Relaxed point defects in BiW2Se4Br3 (P312)

Each is one defect in a periodic cell, named by the atoms that it adds and removes. Nearby atoms may have rearranged, and its site needn't be the most stable one. Unless it was free, the lattice is the bulk crystal's, which may come from another functional.

As in place of one Se atom (AsBi6Br18Se23W12, charge +1), loosely relaxed in r2SCAN+rVV10:
60
Lattice="10.0156 5.7825 0 0 11.565 0 0 0 13.736" pbc="T T T"
Bi 6.566 7.685 0.019
Bi 9.918 13.497 0.017
Bi 3.24 9.63 0.088
Br 2.129 3.947 1.586
Br 8.888 7.646 1.661
Br 8.731 11.498 1.665
Br 5.378 13.414 1.686
Br 5.441 5.779 1.797
Br 2.115 7.696 1.845
Br 5.497 9.627 1.832
Br 2.059 11.593 1.76
Br 8.738 15.366 1.808
Se 0.081 1.935 5.239
Se 1.747 4.838 5.236
Se 5.085 4.819 5.249
Se 0.085 7.732 5.239
Se 3.431 7.72 5.24
Se 6.756 7.709 5.24
Se 1.767 10.605 5.246
Se 5.098 10.612 5.248
Se 8.44 10.619 5.242
Se 3.429 13.49 5.231
Se 6.763 13.503 5.23
Se 8.42 16.403 5.253
W 1.764 2.896 6.895
W 0.091 5.818 6.893
W 3.409 5.8 6.885
W 6.741 5.78 6.9
W 1.765 8.681 6.889
W 5.095 8.677 6.887
W 8.409 8.698 6.901
W 0.098 11.564 6.906
W 3.432 11.573 6.893
W 6.769 11.579 6.882
W 5.094 14.451 6.884
W 8.416 14.472 6.885
As 0.084 1.945 8.435
Se 1.758 4.835 8.528
Se 5.078 4.818 8.532
Se 0.088 7.74 8.54
Se 3.426 7.718 8.536
Se 6.745 7.71 8.543
Se 1.777 10.602 8.543
Se 5.112 10.604 8.535
Se 8.438 10.637 8.533
Se 3.436 13.494 8.539
Se 6.757 13.5 8.53
Se 8.422 16.382 8.537
Br 0.974 1.926 11.711
Br 4.318 3.841 11.903
Br 1 5.829 11.882
Br 7.567 9.656 11.915
Br 4.362 11.512 11.949
Br 7.7 5.766 11.977
Br 7.678 13.448 12.003
Br 4.264 7.598 12.078
Br 0.977 9.727 12.062
Bi 3.16 1.906 13.608
Bi 9.878 9.636 13.574
Bi 6.53 3.831 13.734

As in place of one Se atom (AsBi14Br42Se55W28, charge -1), relaxed in r2SCAN+rVV10:
140
Lattice="6.6771 0 -13.736 3.3385 17.3476 0 16.6927 5.7825 0" pbc="T T T"
Br 8.927 3.894 -11.981
Br 15.611 3.903 -11.988
Br 12.205 5.781 -11.99
Br 18.877 5.786 -11.985
Br 8.924 7.669 -11.985
Br 15.6 7.671 -11.985
Br 22.276 7.67 -11.984
Br 12.269 9.679 -11.985
Br 18.946 9.68 -11.984
Br 8.858 11.568 -11.985
Br 15.538 11.569 -11.984
Br 22.214 11.569 -11.982
Br 12.26 13.453 -11.986
Br 18.939 13.456 -11.987
Br 8.928 15.461 -11.984
Br 15.607 15.462 -11.984
Br 22.283 15.462 -11.986
Br 12.201 17.353 -11.983
Br 18.87 17.353 -11.991
Br 15.607 19.233 -11.991
Br 22.279 19.235 -11.99
Se 6.682 1.926 -8.528
Se 8.339 4.825 -8.516
Se 11.679 4.811 -8.514
Se 15.016 4.818 -8.512
Se 6.678 7.714 -8.523
Se 10.018 7.712 -8.513
Se 13.352 7.708 -8.519
Se 16.696 7.705 -8.512
Se 20.029 7.702 -8.524
Se 8.345 10.601 -8.511
Se 11.684 10.606 -8.511
Se 15.024 10.593 -8.511
Se 18.363 10.601 -8.513
Se 21.704 10.599 -8.516
Se 10.017 13.495 -8.522
Se 13.363 13.491 -8.512
Se 16.698 13.488 -8.519
Se 20.04 13.492 -8.513
Se 8.337 16.388 -8.516
Se 11.69 16.379 -8.516
Se 15.026 16.382 -8.514
Se 18.363 16.376 -8.512
Se 21.699 16.389 -8.512
Se 13.355 19.267 -8.524
Se 16.696 19.27 -8.513
Se 20.029 19.273 -8.52
Se 23.372 19.277 -8.513
Se 21.693 22.159 -8.515
W 5.019 2.879 -6.873
W 8.335 2.879 -6.872
W 6.678 5.791 -6.868
W 10.013 5.782 -6.87
W 13.35 5.781 -6.866
W 16.689 5.776 -6.866
W 20.025 5.78 -6.868
W 5.014 8.673 -6.865
W 8.342 8.675 -6.865
W 11.685 8.671 -6.864
W 15.02 8.667 -6.864
W 18.365 8.667 -6.869
W 6.677 11.568 -6.865
W 10.017 11.57 -6.866
W 13.357 11.563 -6.864
W 16.697 11.563 -6.865
W 20.035 11.563 -6.869
W 8.348 14.455 -6.87
W 11.686 14.454 -6.869
W 15.032 14.451 -6.865
W 18.365 14.451 -6.864
W 13.361 17.344 -6.868
W 16.695 17.341 -6.866
W 20.032 17.348 -6.864
W 10.016 17.36 -6.874
W 15.019 20.233 -6.87
W 18.361 20.232 -6.865
W 21.694 20.236 -6.866
Se 3.353 1.925 -5.215
As 6.671 1.924 -5.179
Se 5.019 4.808 -5.223
Se 8.341 4.8 -5.224
Se 11.68 4.818 -5.222
Se 15.021 4.81 -5.219
Se 6.678 7.71 -5.209
Se 10.007 7.707 -5.219
Se 13.352 7.706 -5.21
Se 16.691 7.706 -5.219
Se 5.012 10.598 -5.218
Se 8.35 10.609 -5.219
Se 11.687 10.598 -5.219
Se 15.029 10.602 -5.219
Se 18.372 10.591 -5.221
Se 6.673 13.498 -5.219
Se 10.017 13.499 -5.213
Se 13.35 13.495 -5.219
Se 16.698 13.488 -5.21
Se 20.032 13.488 -5.218
Se 8.356 16.391 -5.225
Se 11.68 16.399 -5.225
Se 15.027 16.376 -5.218
Se 18.367 16.385 -5.218
Se 13.339 19.273 -5.216
Se 16.682 19.271 -5.219
Se 20.029 19.274 -5.209
Se 21.701 22.169 -5.218
Br 4.423 3.9 -1.755
Br 11.111 3.899 -1.763
Br 7.833 5.797 -1.763
Br 14.511 5.791 -1.759
Br 4.43 7.669 -1.758
Br 11.108 7.671 -1.757
Br 17.785 7.67 -1.756
Br 7.768 9.68 -1.757
Br 14.443 9.679 -1.756
Br 4.494 11.572 -1.757
Br 11.172 11.572 -1.758
Br 17.849 11.572 -1.757
Br 7.768 13.452 -1.756
Br 14.446 13.451 -1.757
Br 4.426 15.461 -1.757
Br 11.103 15.464 -1.758
Br 17.782 15.46 -1.755
Br 7.836 17.356 -1.758
Br 14.508 17.353 -1.765
Br 17.785 19.234 -1.759
Br 11.121 19.259 -1.797
Bi 3.342 1.934 -0.004
Bi 6.688 3.846 -0.019
Bi 6.676 7.71 -0.005
Bi 13.355 7.713 -0.001
Bi 3.342 9.637 -0.002
Bi 10.02 9.638 -0.002
Bi 16.696 9.636 0
Bi 3.335 13.5 -0.002
Bi 10.014 13.501 -0.005
Bi 16.69 13.494 -0.001
Bi 6.681 15.428 -0.005
Bi 13.356 15.426 -0.007
Bi 13.339 19.284 -0.019
Bi 16.694 21.202 -0.004

As in place of one Se atom (AsBi14Br42Se55W28, atomic moments summing to 0.8 μB), relaxed in r2SCAN+rVV10:
140
Lattice="6.6771 0 -13.736 3.3385 17.3476 0 16.6927 5.7825 0" pbc="T T T"
Br 8.928 3.894 -11.982
Br 15.604 3.898 -12.006
Br 12.203 5.773 -12.001
Br 18.874 5.784 -11.986
Br 8.922 7.668 -11.985
Br 15.599 7.67 -11.987
Br 22.275 7.67 -11.984
Br 12.269 9.674 -11.986
Br 18.945 9.678 -11.983
Br 8.857 11.567 -11.985
Br 15.537 11.57 -11.984
Br 22.213 11.568 -11.982
Br 12.257 13.455 -11.986
Br 18.938 13.457 -11.987
Br 8.92 15.459 -11.983
Br 15.604 15.46 -11.983
Br 22.281 15.462 -11.987
Br 12.199 17.352 -11.984
Br 18.867 17.357 -12.002
Br 15.607 19.234 -12.002
Br 22.258 19.233 -12.002
Se 6.681 1.927 -8.507
Se 8.339 4.831 -8.505
Se 11.679 4.813 -8.514
Se 15.014 4.819 -8.515
Se 6.678 7.72 -8.52
Se 10.019 7.717 -8.513
Se 13.35 7.709 -8.523
Se 16.691 7.705 -8.513
Se 20.024 7.7 -8.513
Se 8.345 10.603 -8.513
Se 11.683 10.606 -8.514
Se 15.023 10.593 -8.514
Se 18.361 10.601 -8.512
Se 21.703 10.605 -8.505
Se 10.016 13.496 -8.52
Se 13.365 13.488 -8.512
Se 16.698 13.487 -8.521
Se 20.037 13.495 -8.512
Se 8.334 16.387 -8.504
Se 11.694 16.378 -8.506
Se 15.03 16.381 -8.512
Se 18.364 16.377 -8.516
Se 21.697 16.39 -8.515
Se 13.36 19.266 -8.515
Se 16.7 19.271 -8.515
Se 20.027 19.272 -8.523
Se 23.368 19.274 -8.514
Se 21.688 22.157 -8.513
W 5.003 2.889 -6.856
W 8.349 2.886 -6.857
W 6.678 5.802 -6.86
W 10.015 5.79 -6.868
W 13.35 5.783 -6.868
W 16.684 5.777 -6.866
W 5.01 8.677 -6.865
W 8.344 8.679 -6.865
W 11.687 8.674 -6.866
W 15.016 8.668 -6.866
W 18.356 8.666 -6.867
W 6.675 11.566 -6.866
W 10.017 11.572 -6.867
W 13.357 11.56 -6.867
W 16.696 11.562 -6.866
W 20.031 11.568 -6.867
W 8.341 14.45 -6.867
W 11.69 14.449 -6.867
W 15.034 14.448 -6.866
W 18.361 14.455 -6.866
W 10.019 17.346 -6.856
W 13.37 17.34 -6.861
W 16.699 17.342 -6.867
W 20.031 17.349 -6.867
W 15.028 20.233 -6.868
W 18.363 20.234 -6.867
W 21.691 20.234 -6.866
W 23.353 23.122 -6.86
Se 3.33 1.92 -5.212
As 6.674 1.926 -5.239
Se 5.012 4.83 -5.221
Se 8.347 4.822 -5.222
Se 11.684 4.821 -5.222
Se 15.018 4.81 -5.219
Se 6.678 7.725 -5.208
Se 10.01 7.716 -5.219
Se 13.35 7.708 -5.211
Se 16.681 7.705 -5.219
Se 5.009 10.601 -5.218
Se 8.35 10.612 -5.219
Se 11.687 10.599 -5.219
Se 15.027 10.601 -5.219
Se 18.366 10.592 -5.22
Se 6.666 13.492 -5.219
Se 10.016 13.496 -5.213
Se 13.356 13.488 -5.22
Se 16.699 13.486 -5.211
Se 20.027 13.496 -5.219
Se 8.339 16.376 -5.221
Se 11.698 16.383 -5.221
Se 15.039 16.37 -5.218
Se 18.368 16.386 -5.218
Se 13.362 19.268 -5.213
Se 16.69 19.271 -5.219
Se 20.026 19.272 -5.209
Se 21.687 22.162 -5.216
Br 4.417 3.893 -1.774
Br 11.109 3.896 -1.774
Br 7.828 5.798 -1.778
Br 14.507 5.791 -1.764
Br 4.431 7.669 -1.764
Br 11.108 7.672 -1.762
Br 17.783 7.668 -1.763
Br 7.768 9.677 -1.763
Br 14.442 9.677 -1.76
Br 4.491 11.573 -1.76
Br 11.17 11.573 -1.762
Br 17.846 11.572 -1.761
Br 7.767 13.451 -1.76
Br 14.447 13.45 -1.763
Br 4.425 15.46 -1.759
Br 11.102 15.463 -1.764
Br 17.78 15.458 -1.76
Br 7.834 17.357 -1.765
Br 14.505 17.351 -1.779
Br 17.783 19.233 -1.764
Br 11.112 19.261 -1.835
Bi 3.334 1.932 -0.008
Bi 6.68 3.85 -0.035
Bi 6.677 7.711 -0.009
Bi 13.353 7.713 -0.003
Bi 3.341 9.636 -0.005
Bi 10.019 9.638 -0.004
Bi 16.694 9.636 -0.004
Bi 3.332 13.498 -0.004
Bi 10.013 13.498 -0.006
Bi 16.689 13.494 -0.004
Bi 6.679 15.424 -0.006
Bi 13.356 15.423 -0.012
Bi 13.337 19.28 -0.036
Bi 16.69 21.201 -0.01
